Relaxed structures from a DFT study of F on As's site in In3AlAs4 (P-43m)

They can include metastable forms and reference structures, such as a clean host or a free molecule. Learned potentials proposed many of the starting structures, and made any amorphous part.

A periodic cell (6 Al, 24 As and 18 In atoms), relaxed in r2SCAN+rVV10:
48
Lattice="-5.9727 -5.9727 5.9727 -5.9727 5.9727 5.9727 -5.9727 0 -11.9455" pbc="T T T"
As -10.515 -1.428 -7.401
As -7.401 1.431 -7.407
In -8.959 -2.99 -5.974
Al -5.977 0.002 -5.971
In -8.96 2.982 -5.974
As -10.516 -4.543 -4.54
As -7.405 -1.431 -4.542
As -10.517 1.43 -4.54
As -4.544 1.429 -4.541
In -11.944 -2.983 -2.987
In -5.972 -2.986 -2.987
In -8.96 -0.002 -2.985
In -2.986 -0.002 -2.988
In -11.944 2.99 -2.986
In -5.972 2.987 -2.987
As -16.488 -1.428 -1.428
As -10.517 -1.427 -1.426
As -4.542 -1.429 -1.43
As -13.373 1.431 -1.434
As -7.4 1.429 -1.432
As -10.517 4.546 -1.426
In -8.959 -2.99 -0.001
Al -11.949 0.002 0.002
Al -5.971 0.002 0.001
Al -0.001 0.002 0.001
In -8.959 2.983 -0.001
As -13.377 -1.431 1.431
As -7.402 -1.429 1.427
As -1.431 -1.43 1.429
As -10.517 1.429 1.432
As -4.544 1.431 1.434
As -7.402 4.543 1.427
In -5.973 -2.983 2.986
In -14.933 -0.002 2.987
In -8.958 -0.002 2.985
In -2.986 -0.002 2.986
In -5.973 2.989 2.986
As -7.401 -4.543 4.539
As -10.514 -1.429 4.543
As -13.374 1.429 4.54
As -7.401 1.43 4.539
In -8.959 -2.99 5.972
Al -11.943 0.002 5.973
Al -5.974 0.002 5.974
In -8.959 2.982 5.972
As -7.403 -1.43 7.402
As -10.517 1.432 7.407
In -8.959 -0.002 8.959

A periodic cell (6 Al, 23 As, 1 F and 18 In atoms, charge +2), relaxed in r2SCAN+rVV10:
48
Lattice="-5.9727 -5.9727 5.9727 -5.9727 5.9727 5.9727 -5.9727 0 -11.9455" pbc="T T T"
As -7.38 -1.384 -10.523
As -7.425 1.365 -7.407
In -8.761 -2.804 -6.195
Al -11.941 0.031 -5.952
In -9.004 2.976 -6.008
Al -11.905 -5.881 -5.926
Al -5.942 0.032 -5.939
F -10.915 -4.82 -4.968
As -7.37 -1.418 -4.502
As -10.511 1.431 -4.529
As -4.523 1.428 -4.508
In -8.94 0.039 -2.987
In -2.966 -0.022 -2.969
In -11.976 2.988 -3.025
In -12.173 -2.784 -2.786
As -13.367 1.361 -1.459
As -16.512 -1.391 -1.401
As -10.455 -1.414 -1.411
As -4.534 -1.42 -1.419
As -7.387 1.442 -1.435
As -10.565 4.538 -1.436
In -8.953 -3.003 0.046
Al -11.893 0.032 0.022
Al -5.97 0.006 0.003
In -8.93 2.999 -0.004
As -13.367 -1.447 1.358
As -7.394 -1.426 1.425
As -10.461 1.435 1.44
As -7.39 4.564 1.421
As -4.58 1.444 1.463
In -11.937 -2.979 2.987
In -6.01 -3.03 2.954
In -8.928 -0.014 3.004
In -3.033 -0.034 2.956
In -11.875 2.983 2.983
In -5.996 3.021 3.011
In -14.676 -0.233 3.218
As -7.397 -4.554 4.547
As -4.619 -1.455 4.541
As -10.513 -1.425 4.536
As -7.392 1.432 4.552
As -13.321 1.482 4.577
In -9.007 -3.044 5.939
Al -11.899 0.003 5.994
In -8.923 3.017 5.962
As -7.429 -1.453 7.333
As -10.478 1.459 7.392
In -8.999 -0.037 8.93

A periodic cell (6 Al, 23 As, 1 F and 18 In atoms), relaxed in r2SCAN+rVV10:
48
Lattice="-5.9727 -5.9727 5.9727 -5.9727 5.9727 5.9727 -5.9727 0 -11.9455" pbc="T T T"
In -9.026 -0.158 -8.853
As -7.449 1.391 -7.41
As -10.43 -1.665 -7.148
Al -5.899 -0.005 -6.072
Al -11.896 -0.053 -5.957
In -8.98 3.017 -5.949
In -8.925 -3.374 -5.519
F -11.556 -4.807 -4.782
As -7.296 -1.459 -4.629
As -4.562 1.463 -4.593
As -10.51 1.42 -4.526
In -8.841 -0.013 -3.087
In -3.03 -0.009 -3.065
In -11.905 3.035 -2.958
In -12.087 -2.907 -2.899
In -14.92 0.032 -2.924
As -10.382 4.773 -1.69
As -10.376 -1.482 -1.508
As -7.367 1.433 -1.459
As -4.492 -1.422 -1.415
As -13.321 1.447 -1.395
As -16.534 -1.331 -1.327
In -8.953 3.087 -0.157
Al -11.857 -0.043 -0.081
In -8.855 -3.052 -0.018
Al -5.949 0.008 0.013
Al -0.24 0.012 0.043
As -10.456 1.474 1.338
As -7.35 -1.456 1.436
As -13.345 -1.377 1.38
As -7.399 4.533 1.401
As -4.546 1.397 1.532
In -14.899 0.462 2.571
In -8.926 0.02 2.925
In -11.947 -2.939 2.966
In -11.868 3.009 2.982
In -5.973 3.04 3.04
In -5.939 -2.982 3.062
As -7.489 -4.554 4.479
As -10.48 -1.415 4.523
As -13.298 1.403 4.49
As -7.359 1.385 4.543
In -9.006 -3.045 5.975
Al -11.926 -0.018 5.963
In -8.979 2.893 5.962
As -7.445 -1.441 7.382
As -10.537 1.404 7.439
As -7.496 4.451 7.432

A periodic cell (6 Al, 23 As, 1 F and 18 In atoms, charge -2), relaxed in r2SCAN+rVV10:
48
Lattice="-5.9727 -5.9727 5.9727 -5.9727 5.9727 5.9727 -5.9727 0 -11.9455" pbc="T T T"
In -8.991 -0.097 -8.83
As -7.47 1.457 -7.368
As -10.385 -1.657 -7.179
Al -5.988 0.011 -6.033
Al -11.892 -0.126 -5.912
In -8.957 3.036 -5.911
In -8.82 -3.366 -5.596
F -11.247 -4.932 -5.327
As -4.622 1.533 -4.613
As -7.332 -1.397 -4.538
As -10.509 1.426 -4.531
As -13.169 -1.656 -4.426
In -3.127 0.009 -3.114
In -14.805 -0.1 -3.014
In -8.929 -0.001 -2.976
In -11.88 3.049 -2.981
In -11.554 -3.384 -2.899
In -5.962 -2.956 -2.932
As -10.431 4.771 -1.613
As -13.308 1.44 -1.489
As -10.485 -1.403 -1.386
As -4.509 -1.42 -1.393
As -7.384 1.466 -1.422
In -9.028 3.074 -0.12
In -8.878 -2.927 0.025
Al -11.953 -0.006 -0.001
Al -5.95 0.03 0.016
As -1.471 -1.446 1.433
As -10.517 1.486 1.409
As -7.439 4.523 1.415
As -7.318 -1.408 1.497
As -13.538 -1.216 1.504
As -4.504 1.391 1.477
In -15.226 0.811 2.639
In -12.043 -2.874 2.942
In -8.97 0.025 2.979
In -5.993 2.945 2.978
In -5.892 -3.007 3.06
As -7.549 -4.552 4.392
As -13.393 1.433 4.536
As -4.553 4.519 4.498
As -10.507 -1.439 4.566
As -7.365 1.358 4.591
Al -6.199 5.869 5.74
In -8.903 -2.992 6.019
Al -11.97 -0.001 5.963
In -8.955 2.926 6.001
As -10.492 1.356 7.434

A periodic cell (6 Al, 23 As, 1 F and 18 In atoms, charge -2, atomic moments summing to 1.1 μB), relaxed in r2SCAN+rVV10:
48
Lattice="-5.9727 -5.9727 5.9727 -5.9727 5.9727 5.9727 -5.9727 0 -11.9455" pbc="T T T"
In -8.927 -0.039 -8.866
As -7.278 1.515 -7.529
As -10.428 -1.526 -7.263
Al -11.927 -0.047 -5.953
Al -5.986 0.019 -6.047
In -8.894 2.96 -5.991
In -9.155 -3.188 -5.444
F -11.2 -5.09 -5.241
As -4.589 1.499 -4.602
As -13.229 -1.535 -4.462
As -7.368 -1.38 -4.547
As -10.505 1.435 -4.534
In -11.382 -3.198 -3.203
In -3.072 0.026 -3.072
In -5.977 -2.949 -2.968
In -8.926 0.019 -2.959
In -14.817 -0.045 -2.946
In -11.962 2.958 -2.927
As -10.48 4.659 -1.551
As -10.5 -1.384 -1.391
As -4.523 -1.419 -1.421
As -7.372 1.472 -1.413
As -13.47 1.504 -1.295
In -9.012 3.04 -0.074
In -8.901 -2.932 0.008
Al -11.989 0.008 0.008
Al -5.948 0.019 0.006
As -4.492 1.391 1.444
As -10.525 1.463 1.422
As -7.432 4.539 1.412
As -7.339 -1.41 1.474
As -13.497 -1.306 1.477
In -15.15 0.504 2.781
In -5.983 2.945 2.933
In -5.903 -2.982 3.044
In -11.999 -2.904 2.953
In -8.962 0.022 2.977
As -7.483 -4.557 4.452
As -4.537 4.466 4.484
As -10.499 -1.428 4.557
As -13.347 1.441 4.567
As -7.387 1.412 4.552
Al -6.175 5.769 5.77
In -8.905 -2.97 6.014
Al -11.94 0.009 5.986
In -9 2.921 5.983
As -7.462 4.462 7.411
As -10.495 1.367 7.463

A periodic cell (6 Al, 23 As, 1 F and 18 In atoms, charge -4), relaxed in r2SCAN+rVV10:
48
Lattice="-5.9727 -5.9727 5.9727 -5.9727 5.9727 5.9727 -5.9727 0 -11.9455" pbc="T T T"
In -8.923 0.005 -8.868
As -7.247 1.547 -7.559
As -10.392 -1.489 -7.283
Al -5.967 0.03 -6.067
Al -11.912 -0.046 -5.954
In -8.863 2.94 -5.998
In -9.189 -3.196 -5.352
F -11.317 -5.05 -5.275
As -7.35 -1.327 -4.551
As -10.501 1.455 -4.542
As -13.221 -1.52 -4.446
In -11.284 -3.227 -3.248
In -3.068 0.028 -3.094
In -14.789 -0.006 -2.956
In -8.941 0.029 -2.952
In -6 -2.901 -2.948
In -11.963 2.916 -2.893
As -10.465 4.625 -1.537
As -4.518 -1.385 -1.4
As -10.535 -1.338 -1.365
As -7.368 1.49 -1.403
As -13.498 1.531 -1.254
In -9.055 3.007 -0.055
In -8.899 -2.874 0
Al -12.013 0.025 0.047
Al -5.94 0.067 0.015
As -10.527 -4.471 1.342
As -4.482 1.438 1.434
As -7.433 4.53 1.397
As -7.336 -1.353 1.481
As -13.509 -1.315 1.507
As -10.552 1.47 1.479
In -15.205 0.555 2.756
In -11.991 -2.917 2.917
In -5.97 2.976 2.946
In -8.972 0.044 3.004
In -5.895 -2.929 3.052
As -7.506 -4.525 4.428
As -4.524 4.494 4.494
As -10.527 -1.412 4.559
As -7.385 1.438 4.564
As -13.362 1.466 4.574
Al -6.223 5.769 5.734
In -8.901 -2.911 6.017
Al -11.955 0.054 5.985
In -9.003 2.943 6.008
As -7.449 4.468 7.429
As -10.515 1.391 7.475

A periodic cell (6 Al, 23 As, 1 F and 18 In atoms, charge -3, atomic moments summing to 0.6 μB), relaxed in r2SCAN+rVV10:
48
Lattice="-5.9727 -5.9727 5.9727 -5.9727 5.9727 5.9727 -5.9727 0 -11.9455" pbc="T T T"
In -8.963 -0.042 -8.835
As -7.353 1.522 -7.477
As -10.398 -1.567 -7.216
Al -5.993 0.041 -6.047
In -8.912 2.998 -5.964
Al -11.911 -0.072 -5.932
In -9.039 -3.313 -5.428
F -11.292 -5.023 -5.259
As -7.362 -1.35 -4.553
As -10.504 1.453 -4.538
As -13.193 -1.577 -4.433
In -11.389 -3.315 -3.103
In -3.092 0.033 -3.102
In -5.983 -2.9 -2.952
In -14.791 -0.037 -2.984
In -8.931 0.032 -2.961
In -11.929 2.993 -2.948
As -10.461 4.709 -1.571
As -10.512 -1.353 -1.384
As -4.517 -1.386 -1.399
As -13.413 1.514 -1.367
As -7.375 1.495 -1.41
In -9.045 3.054 -0.089
In -8.899 -2.878 0.012
Al -11.979 0.034 0.008
Al -5.948 0.061 0.019
As -10.561 -4.446 1.351
As -1.492 -1.47 1.443
As -10.538 1.493 1.443
As -7.438 4.539 1.403
As -7.331 -1.367 1.493
As -13.507 -1.263 1.491
As -4.494 1.422 1.459
In -15.167 0.635 2.738
In -12.009 -2.885 2.933
In -8.972 0.054 2.991
In -5.981 2.973 2.958
In -5.897 -2.954 3.061
As -7.525 -4.528 4.416
As -4.54 4.521 4.494
As -10.512 -1.412 4.564
As -7.377 1.415 4.577
As -13.362 1.479 4.567
Al -6.22 5.816 5.74
In -8.901 -2.942 6.023
Al -11.96 0.036 5.978
In -8.993 2.941 6.001
As -10.509 1.385 7.459

A periodic cell (6 Al, 23 As, 1 F and 18 In atoms, charge -1, atomic moments summing to 0.6 μB), relaxed in r2SCAN+rVV10:
48
Lattice="-5.9727 -5.9727 5.9727 -5.9727 5.9727 5.9727 -5.9727 0 -11.9455" pbc="T T T"
In -8.981 -0.088 -8.853
As -7.419 1.447 -7.401
As -10.417 -1.623 -7.203
Al -5.987 0.002 -6.021
Al -11.904 -0.093 -5.924
In -8.948 3.031 -5.94
In -8.9 -3.284 -5.622
F -11.227 -4.936 -5.27
As -4.628 1.524 -4.594
As -13.197 -1.62 -4.457
As -7.348 -1.423 -4.524
As -10.505 1.43 -4.534
In -3.114 0.014 -3.094
In -11.587 -3.27 -2.953
In -14.824 -0.095 -2.993
In -8.929 0.006 -2.981
In -11.903 3.039 -2.978
In -5.948 -2.981 -2.936
As -10.452 4.757 -1.603
As -10.462 -1.414 -1.386
As -4.513 -1.426 -1.405
As -13.343 1.439 -1.44
As -7.384 1.464 -1.432
In -8.995 3.083 -0.116
In -8.876 -2.959 0.034
Al -11.949 -0.007 0
Al -5.955 0.017 0.009
As -1.477 -1.458 1.432
As -10.498 1.485 1.391
As -7.433 4.538 1.422
As -7.324 -1.421 1.488
As -13.524 -1.23 1.486
As -4.514 1.389 1.474
In -15.195 0.69 2.691
In -5.902 -3.016 3.047
In -12.032 -2.866 2.963
In -8.957 0.024 2.968
In -5.996 2.95 2.974
As -7.527 -4.558 4.415
As -13.375 1.42 4.547
As -4.558 4.516 4.504
As -10.493 -1.429 4.56
As -7.369 1.37 4.579
Al -6.181 5.871 5.777
In -8.919 -3.006 6.007
Al -11.951 -0.008 5.976
In -8.961 2.925 5.987
As -10.479 1.359 7.438
